Relaxed structures: P4/nmm CuMnAs(001) on P4/mmm BaNb4O6(100)

5 cells of CuMnAs(001) on 2 of BaNb4O6(100), with [2-10] along [001]; the film is strained by −1.0% and −3.0% in the plane and +2.2% along its normal. The learned potential PET-MAD placed the film on the substrate, for up to three pairs of terminations. DFT then relaxed up to 6 Å on each side of the interface, with the rest of the substrate held and the rest of the film rigid, and the same atoms of each slab alone.

The interface (20 As, 6 Ba, 20 Cu, 20 Mn, 24 Nb and 36 O atoms), relaxed in r2SCAN+rVV10:
126
Lattice="0 8.1947 0 -8.3617 0 0 0 0 38.4" pbc="T T F"
O -4.187 4.096 7.189
O -0.006 4.096 7.189
O -6.271 2.006 7.27
O -2.09 2.006 7.27
Nb -6.273 4.103 7.325
Nb -2.092 4.103 7.325
O -6.278 6.192 7.264
O -2.097 6.192 7.264
Ba -4.183 8.192 7.366
Ba -0.002 8.192 7.366
O -6.272 0 9.236
O -2.091 0 9.236
Nb -4.185 4.097 9.244
Nb -0.004 4.097 9.244
Nb -6.271 2.102 9.278
Nb -2.09 2.102 9.278
Nb -6.274 6.092 9.281
Nb -2.093 6.092 9.281
O -4.182 1.991 9.355
O -0.001 1.991 9.355
O -4.184 6.208 9.353
O -0.004 6.208 9.353
O -6.273 1.988 11.423
O -2.092 1.988 11.423
O -4.184 4.101 11.415
O -0.003 4.101 11.415
O -6.276 6.206 11.425
O -2.095 6.206 11.425
Ba -4.182 8.194 11.435
Ba -0.002 8.194 11.435
Nb -6.271 4.097 11.456
Nb -2.09 4.097 11.456
O -6.271 0 13.418
O -2.092 -0.001 13.458
O -4.181 1.999 13.51
O -0.004 1.991 13.529
Nb -6.271 2.082 13.479
Nb -2.093 2.104 13.505
Nb -8.357 4.095 13.509
Nb -4.192 4.099 13.508
Nb -6.272 6.115 13.482
Nb -2.09 6.089 13.507
O -4.178 6.204 13.534
O -0.004 6.196 13.511
Ba -4.098 0.007 15.528
O -6.24 2.049 15.527
O -6.306 6.145 15.53
Ba -0.075 8.184 15.524
O -2.134 2.032 15.576
O -0.002 4.093 15.647
O -2.055 6.157 15.589
Nb -6.272 4.102 15.683
O -4.187 4.103 15.66
Nb -2.098 4.092 15.755
O -6.265 -0.001 17.027
O -2.079 8.189 17.348
O -8.353 1.919 17.42
O -4.186 6.273 17.47
Nb -6.278 1.879 17.619
Nb -6.257 6.329 17.644
Nb -8.182 3.991 17.742
Nb -2.142 6.158 17.739
O -4.203 2.031 17.774
Nb -2.045 1.992 17.755
Nb -4.382 4.185 17.778
O -8.322 6.155 17.809
Cu -6.641 3.058 19.925
Cu -0.023 6.213 19.932
Cu -4.054 2.166 19.982
Cu -3.09 4.718 20.011
Cu -5.756 5.351 20.017
Cu -5.174 7.835 20.036
Cu -7.439 0.603 20.051
Cu -0.889 3.656 20.054
Cu -1.654 1.326 20.249
Cu -2.446 7.17 20.216
As -5.755 1.423 21.715
As -7.47 4.636 21.688
As -4.134 6.293 21.721
As -0.682 7.923 21.749
As -2.468 3.061 21.835
Mn -3.328 0.578 22.207
Mn -8.265 2.206 22.211
Mn -4.936 3.847 22.179
Mn -1.573 5.482 22.214
Mn -6.612 7.083 22.178
Mn -5.75 1.413 24.208
Mn -7.444 4.686 24.189
Mn -4.085 6.317 24.213
Mn -0.73 7.958 24.233
Mn -2.426 3.042 24.286
As -3.257 0.576 24.712
As -8.267 2.22 24.71
As -4.943 3.868 24.7
As -1.578 5.503 24.716
As -6.593 7.14 24.702
Cu -7.438 0.582 26.417
Cu -1.584 1.401 26.417
Cu -4.093 2.22 26.417
Cu -6.601 3.04 26.417
Cu -0.748 3.859 26.417
Cu -3.257 4.679 26.417
Cu -5.765 5.498 26.417
Cu -8.274 6.318 26.417
Cu -2.421 7.137 26.417
Cu -4.929 7.957 26.417
As -5.765 1.401 28.108
As -2.421 3.04 28.108
As -7.438 4.679 28.108
As -4.093 6.318 28.108
As -0.748 7.957 28.108
Mn -3.257 0.582 28.593
Mn -8.274 2.22 28.593
Mn -4.929 3.859 28.593
Mn -1.584 5.498 28.593
Mn -6.601 7.137 28.593
Mn -5.765 1.401 30.646
Mn -2.421 3.04 30.646
Mn -7.438 4.679 30.646
Mn -4.093 6.318 30.646
Mn -0.748 7.957 30.646
As -3.257 0.582 31.131
As -8.274 2.22 31.131
As -4.929 3.859 31.131
As -1.584 5.498 31.131
As -6.601 7.137 31.131

The strained slab of P4/nmm CuMnAs(001) alone (20 As, 20 Cu and 20 Mn atoms), relaxed in r2SCAN+rVV10:
60
Lattice="0 8.1947 0 -8.3617 0 0 0 0 25.6" pbc="T T F"
Cu -7.466 0.516 7.358
Cu -1.613 1.335 7.353
Cu -4.121 2.155 7.358
Cu -6.63 2.974 7.353
Cu -0.776 3.794 7.358
Cu -3.285 4.613 7.353
Cu -5.793 5.433 7.358
Cu -8.302 6.252 7.353
Cu -2.449 7.072 7.358
Cu -4.957 7.891 7.353
As -5.794 1.335 8.957
As -2.449 2.974 8.957
As -7.466 4.613 8.957
As -4.121 6.252 8.957
As -0.777 7.891 8.957
Mn -3.285 0.516 9.391
Mn -8.303 2.155 9.391
Mn -4.958 3.794 9.391
Mn -1.613 5.433 9.391
Mn -6.63 7.072 9.391
Mn -5.797 1.336 11.447
Mn -2.452 2.975 11.447
Mn -7.469 4.614 11.447
Mn -4.124 6.253 11.447
Mn -0.78 7.892 11.447
As -3.288 0.516 11.926
As -8.306 2.155 11.926
As -4.961 3.794 11.926
As -1.616 5.433 11.926
As -6.633 7.072 11.926
Cu -7.47 0.517 13.646
Cu -1.617 1.336 13.646
Cu -4.125 2.156 13.646
Cu -6.634 2.975 13.646
Cu -0.781 3.795 13.646
Cu -3.289 4.614 13.646
Cu -5.798 5.434 13.646
Cu -8.306 6.253 13.646
Cu -2.453 7.072 13.646
Cu -4.962 7.892 13.646
As -5.798 1.336 15.337
As -2.453 2.975 15.337
As -7.47 4.614 15.337
As -4.125 6.253 15.337
As -0.781 7.892 15.337
Mn -3.289 0.517 15.822
Mn -8.306 2.156 15.822
Mn -4.962 3.795 15.822
Mn -1.617 5.434 15.822
Mn -6.634 7.072 15.822
Mn -5.798 1.336 17.875
Mn -2.453 2.975 17.875
Mn -7.47 4.614 17.875
Mn -4.125 6.253 17.875
Mn -0.781 7.892 17.875
As -3.289 0.517 18.36
As -8.306 2.156 18.36
As -4.962 3.795 18.36
As -1.617 5.434 18.36
As -6.634 7.072 18.36

The interface (20 As, 6 Ba, 20 Cu, 20 Mn, 24 Nb and 36 O atoms), relaxed in r2SCAN+rVV10:
126
Lattice="0 8.1947 0 -8.3617 0 0 0 0 38.4" pbc="T T F"
O -4.187 4.096 7.173
O -0.006 4.096 7.173
O -6.278 6.192 7.247
O -2.097 6.192 7.247
O -6.271 2.006 7.253
O -2.09 2.006 7.253
Nb -6.273 4.103 7.309
Nb -2.092 4.103 7.309
Ba -4.183 8.192 7.35
Ba -0.002 8.192 7.35
O -6.272 0 9.22
O -2.091 0 9.22
Nb -4.185 4.097 9.227
Nb -0.004 4.097 9.227
O -4.182 1.991 9.339
O -0.001 1.991 9.339
Nb -6.271 2.102 9.261
Nb -2.09 2.102 9.261
Nb -6.274 6.092 9.265
Nb -2.093 6.092 9.265
O -4.184 6.208 9.337
O -0.004 6.208 9.337
O -6.273 1.988 11.407
O -2.092 1.988 11.407
Nb -6.271 4.097 11.44
O -4.184 4.101 11.399
Nb -2.09 4.097 11.44
O -0.003 4.101 11.399
O -6.276 6.206 11.408
O -2.095 6.206 11.408
Ba -4.182 8.194 11.418
Ba -0.002 8.194 11.418
O -6.277 0 13.445
O -2.098 8.192 13.434
O -4.186 1.993 13.486
O -0.007 1.995 13.506
Nb -6.275 2.091 13.481
Nb -2.101 2.091 13.475
Nb -4.184 4.097 13.489
Nb -0.004 4.095 13.498
Nb -6.272 6.098 13.486
Nb -2.096 6.105 13.476
O -4.186 6.201 13.494
O -0.003 6.197 13.512
Ba -4.207 0.005 15.543
Ba -0.001 0.003 15.506
O -6.236 2.043 15.536
O -2.149 2.028 15.533
O -2.128 6.156 15.53
O -4.189 4.097 15.588
O -6.228 6.164 15.553
Nb -6.3 4.092 15.712
Nb -2.082 4.096 15.685
O -0.009 4.09 15.672
O -2.071 8.141 17.22
O -6.332 0.055 17.256
O -0.108 1.991 17.424
O -8.31 6.212 17.422
Nb -2.106 1.895 17.624
O -4.177 1.998 17.605
Nb -6.294 6.246 17.641
Nb -2.07 6.195 17.631
Nb -6.332 1.962 17.701
Nb -4.17 4.095 17.676
O -4.176 6.204 17.661
Nb -0.034 4.114 17.863
As -2.559 0.769 20.104
As -7.554 2.495 20.064
As -1.01 5.695 20.059
As -6.014 7.394 20.116
As -4.306 4.06 20.262
Mn -1.821 3.243 20.374
Mn -6.758 4.934 20.416
Mn -5.082 1.6 20.502
Mn -3.502 6.556 20.517
Mn -0.105 8.19 20.552
Mn -2.594 0.815 22.575
Mn -7.604 2.455 22.564
Mn -0.979 5.709 22.561
Mn -5.984 7.339 22.582
Mn -4.293 4.073 22.693
As -1.763 3.255 23.014
As -6.824 4.904 23.034
As -5.126 1.607 23.077
As -3.459 6.543 23.078
As -0.111 8.179 23.084
Cu -0.119 4.077 24.747
Cu -6.8 0.797 24.762
Cu -0.95 1.631 24.764
Cu -3.443 2.436 24.758
Cu -5.979 3.263 24.771
Cu -2.61 4.885 24.77
Cu -5.145 5.716 24.761
Cu -7.645 6.528 24.767
Cu -1.79 7.359 24.762
Cu -4.295 8.174 24.769
As -2.624 0.799 26.463
As -7.641 2.438 26.463
As -4.296 4.077 26.463
As -0.951 5.716 26.463
As -5.968 7.355 26.463
Mn -5.132 1.619 26.948
Mn -1.787 3.257 26.948
Mn -6.805 4.896 26.948
Mn -3.46 6.535 26.948
Mn -0.115 8.174 26.948
Mn -2.624 0.799 29.001
Mn -7.641 2.438 29.001
Mn -4.296 4.077 29.001
Mn -0.951 5.716 29.001
Mn -5.968 7.355 29.001
As -5.132 1.619 29.486
As -1.787 3.257 29.486
As -6.805 4.896 29.486
As -3.46 6.535 29.486
As -0.115 8.174 29.486
Cu -6.805 0.799 31.177
Cu -0.951 1.619 31.177
Cu -3.46 2.438 31.177
Cu -5.968 3.257 31.177
Cu -0.115 4.077 31.177
Cu -2.624 4.896 31.177
Cu -5.132 5.716 31.177
Cu -7.641 6.535 31.177
Cu -1.787 7.355 31.177
Cu -4.296 8.174 31.177

The strained slab of P4/nmm CuMnAs(001) alone (20 As, 20 Cu and 20 Mn atoms), relaxed in r2SCAN+rVV10:
60
Lattice="0 8.1947 0 -8.3617 0 0 0 0 25.6" pbc="T T F"
As -2.645 0.788 7.234
As -7.662 2.427 7.234
As -4.317 4.066 7.234
As -0.972 5.705 7.234
As -5.989 7.343 7.234
Mn -5.153 1.607 7.681
Mn -1.808 3.246 7.681
Mn -6.825 4.885 7.681
Mn -3.481 6.524 7.681
Mn -0.136 8.163 7.681
Mn -2.645 0.788 9.744
Mn -7.662 2.427 9.744
Mn -4.318 4.066 9.744
Mn -0.973 5.705 9.744
Mn -5.99 7.344 9.744
As -5.154 1.607 10.268
As -1.809 3.246 10.268
As -6.826 4.885 10.268
As -3.482 6.524 10.268
As -0.137 8.163 10.268
Cu -6.826 0.788 11.946
Cu -3.482 2.427 11.946
Cu -0.137 4.066 11.946
Cu -5.154 5.705 11.946
Cu -1.809 7.344 11.946
Cu -0.973 1.607 11.954
Cu -5.99 3.246 11.954
Cu -2.646 4.885 11.954
Cu -7.662 6.524 11.954
Cu -4.318 8.163 11.954
As -2.646 0.788 13.646
As -7.663 2.427 13.646
As -4.318 4.066 13.646
As -0.973 5.705 13.646
As -5.99 7.344 13.646
Mn -5.154 1.607 14.131
Mn -1.809 3.246 14.131
Mn -6.826 4.885 14.131
Mn -3.482 6.524 14.131
Mn -0.137 8.163 14.131
Mn -2.646 0.788 16.184
Mn -7.663 2.427 16.184
Mn -4.318 4.066 16.184
Mn -0.973 5.705 16.184
Mn -5.99 7.344 16.184
As -5.154 1.607 16.669
As -1.809 3.246 16.669
As -6.826 4.885 16.669
As -3.482 6.524 16.669
As -0.137 8.163 16.669
Cu -6.826 0.788 18.36
Cu -0.973 1.607 18.36
Cu -3.482 2.427 18.36
Cu -5.99 3.246 18.36
Cu -0.137 4.066 18.36
Cu -2.646 4.885 18.36
Cu -5.154 5.705 18.36
Cu -7.663 6.524 18.36
Cu -1.809 7.344 18.36
Cu -4.318 8.163 18.36

The interface (20 As, 6 Ba, 20 Cu, 20 Mn, 24 Nb and 36 O atoms), relaxed in r2SCAN+rVV10:
126
Lattice="0 8.1947 0 -8.3617 0 0 0 0 38.4" pbc="T T F"
O -4.181 2.093 6.849
O 0 2.093 6.849
O -4.184 6.106 6.817
O -0.003 6.106 6.817
Nb -6.271 2.087 7.27
Nb -2.091 2.087 7.27
Nb -4.184 4.104 7.257
Nb -0.003 4.104 7.257
Nb -6.28 6.11 7.262
Nb -2.099 6.11 7.262
O -6.277 0.007 7.381
O -2.097 0.007 7.381
Nb -6.27 4.103 9.186
Nb -2.089 4.103 9.186
Ba -4.185 0.001 9.273
Ba -0.004 0.001 9.273
O -6.271 1.996 9.269
O -2.091 1.996 9.269
O -4.181 4.094 9.291
O 0 4.094 9.291
O -6.276 6.205 9.263
O -2.095 6.205 9.263
O -6.269 0.002 11.4
O -2.088 0.002 11.4
O -4.18 1.984 11.368
O 0.001 1.984 11.368
Nb -6.269 2.074 11.403
Nb -2.089 2.074 11.403
Nb -4.184 4.097 11.404
Nb -0.003 4.097 11.404
Nb -6.27 6.121 11.405
Nb -2.09 6.121 11.405
O -4.181 6.215 11.369
O 0 6.215 11.369
O -6.271 1.987 13.44
O -2.092 1.989 13.438
O -6.27 6.206 13.438
O -2.091 6.209 13.439
Ba -8.36 0.002 13.491
Ba -4.181 0.002 13.489
Nb -6.271 4.097 13.467
O -4.181 4.098 13.485
Nb -2.092 4.098 13.466
O 0 4.097 13.479
O -2.091 0.001 15.549
O -4.184 1.999 15.516
O 0 1.995 15.516
O -4.178 6.201 15.517
O 0.001 6.203 15.514
O -6.269 0.003 15.557
Nb -6.272 2.102 15.607
Nb -2.091 2.095 15.609
Nb -8.358 4.098 15.647
Nb -6.272 6.1 15.613
Nb -2.087 6.098 15.602
Nb -4.184 4.101 15.655
O -2.111 2.018 17.546
Ba -8.357 0.003 17.608
Ba -4.184 0.002 17.577
O -6.266 2.004 17.569
O -6.259 6.188 17.554
O -2.086 6.197 17.561
Nb -6.279 4.078 17.706
O -4.18 4.106 17.715
Nb -2.083 4.126 17.709
O -0.001 4.1 17.683
Cu -1.769 3.49 20.45
Cu -4.243 4.237 20.361
Cu -6.718 4.978 20.441
Cu -7.578 2.588 20.482
Cu -0.939 5.887 20.491
Cu -2.531 0.966 20.556
Cu -5.096 1.745 20.555
Cu -3.417 6.75 20.592
Cu -5.959 7.518 20.571
Cu -0.065 0.135 20.685
As -3.417 2.624 22.111
As -0.068 4.24 22.118
As -5.085 5.851 22.117
As -6.755 0.985 22.215
As -1.743 7.501 22.219
Mn -4.253 0.15 22.615
Mn -0.913 1.821 22.595
Mn -5.916 3.429 22.591
Mn -2.583 5.048 22.594
Mn -7.584 6.657 22.594
Mn -3.419 2.602 24.621
Mn -0.068 4.241 24.621
Mn -5.08 5.879 24.625
Mn -6.763 0.965 24.679
Mn -1.736 7.517 24.681
As -4.25 0.144 25.132
As -0.91 1.789 25.12
As -5.919 3.426 25.12
As -2.579 5.055 25.12
As -7.588 6.692 25.12
Cu -0.069 0.143 26.831
Cu -2.577 0.963 26.831
Cu -5.086 1.782 26.831
Cu -7.594 2.602 26.831
Cu -1.741 3.421 26.831
Cu -4.25 4.241 26.831
Cu -6.758 5.06 26.831
Cu -0.905 5.88 26.831
Cu -3.413 6.699 26.831
Cu -5.922 7.519 26.831
As -6.758 0.963 28.523
As -3.413 2.602 28.523
As -0.069 4.241 28.523
As -5.086 5.88 28.523
As -1.741 7.519 28.523
Mn -4.25 0.143 29.007
Mn -0.905 1.782 29.007
Mn -5.922 3.421 29.007
Mn -2.577 5.06 29.007
Mn -7.594 6.699 29.007
Mn -6.758 0.963 31.061
Mn -3.413 2.602 31.061
Mn -0.069 4.241 31.061
Mn -5.086 5.88 31.061
Mn -1.741 7.519 31.061
As -4.25 0.143 31.545
As -0.905 1.782 31.545
As -5.922 3.421 31.545
As -2.577 5.06 31.545
As -7.594 6.699 31.545
